Relaxed crystal structures

Ba3PtS2 (I4/mmm), relaxed in r2SCAN:
{"group": "I4/mmm", "cell": {"a": 4.534, "c": 19.237}, "sites": [["Pt", "2a", 0, 0, 0], ["S", "4e", 0, 0, 0.3329], ["Ba", "2b", 0, 0, 0.5], ["Ba", "4e", 0, 0, 0.1666]]}
